Relaxed point defects in ScYCu2S4 (Pm)

Each is one defect in a periodic cell, named by the atoms that it adds and removes. Nearby atoms may have rearranged, and its site needn't be the most stable one. Unless it was free, the lattice is the bulk crystal's, which may come from another functional.

One S vacancy (Cu16S31Sc8Y8), relaxed in r2SCAN:
63
Lattice="-6.0531 7.6454 6.6142 0 15.2907 0 -12.0946 0 -0.0319" pbc="T T T"
Sc -6.073 0.013 -0.006
Sc -6.073 3.809 -0.006
Sc -6.043 7.649 -0.003
Sc -12.078 7.654 -0.014
Sc -12.078 11.46 -0.014
Sc -6.043 11.464 -0.003
S -10.525 5.652 1.035
S -10.525 13.461 1.035
S -4.487 1.911 1.054
S -4.476 5.717 1.081
S -10.515 9.557 1.055
S -4.479 9.557 1.098
S -4.476 13.396 1.081
Cu -9.658 3.164 1.314
Cu -9.658 15.949 1.314
S -13.482 3.768 2.069
S -7.553 3.8 2.066
S -13.524 7.62 2.078
Cu -9.773 7.588 2.136
S -7.502 7.644 2.092
S -13.524 11.494 2.078
Cu -9.773 11.526 2.136
S -7.502 11.47 2.092
S -13.482 15.345 2.069
S -7.553 15.313 2.066
Cu -3.674 3.804 2.19
Cu -3.708 7.638 2.222
Cu -3.708 11.476 2.222
Cu -3.674 15.31 2.19
Y -12.106 5.701 3.296
Y -6.112 5.714 3.276
Y -12.158 9.557 3.298
Y -6.111 9.557 3.314
Y -12.106 13.412 3.296
Y -6.112 13.399 3.276
Y -12.022 17.202 3.326
Y -6.11 17.202 3.297
S -10.478 7.649 4.43
S -10.478 11.464 4.43
S -4.432 15.293 4.44
S -4.432 19.111 4.44
S -4.452 7.666 4.476
S -4.452 11.448 4.476
S -10.505 15.295 4.513
S -10.505 19.109 4.513
Cu -9.685 9.557 5.51
Cu -15.742 13.377 5.49
Cu -9.724 13.377 5.518
Cu -15.734 17.202 5.494
Cu -9.684 17.202 5.539
Cu -15.742 21.027 5.49
Cu -9.724 21.027 5.518
S -13.525 9.557 5.605
S -13.465 13.38 5.597
S -7.446 13.432 5.595
S -13.452 17.202 5.566
S -7.408 17.202 5.634
S -13.465 21.024 5.597
S -7.446 20.972 5.595
S -7.401 9.557 5.66
Cu -15.904 9.557 5.81
Sc -6.119 11.565 6.567
Sc -6.119 22.839 6.567
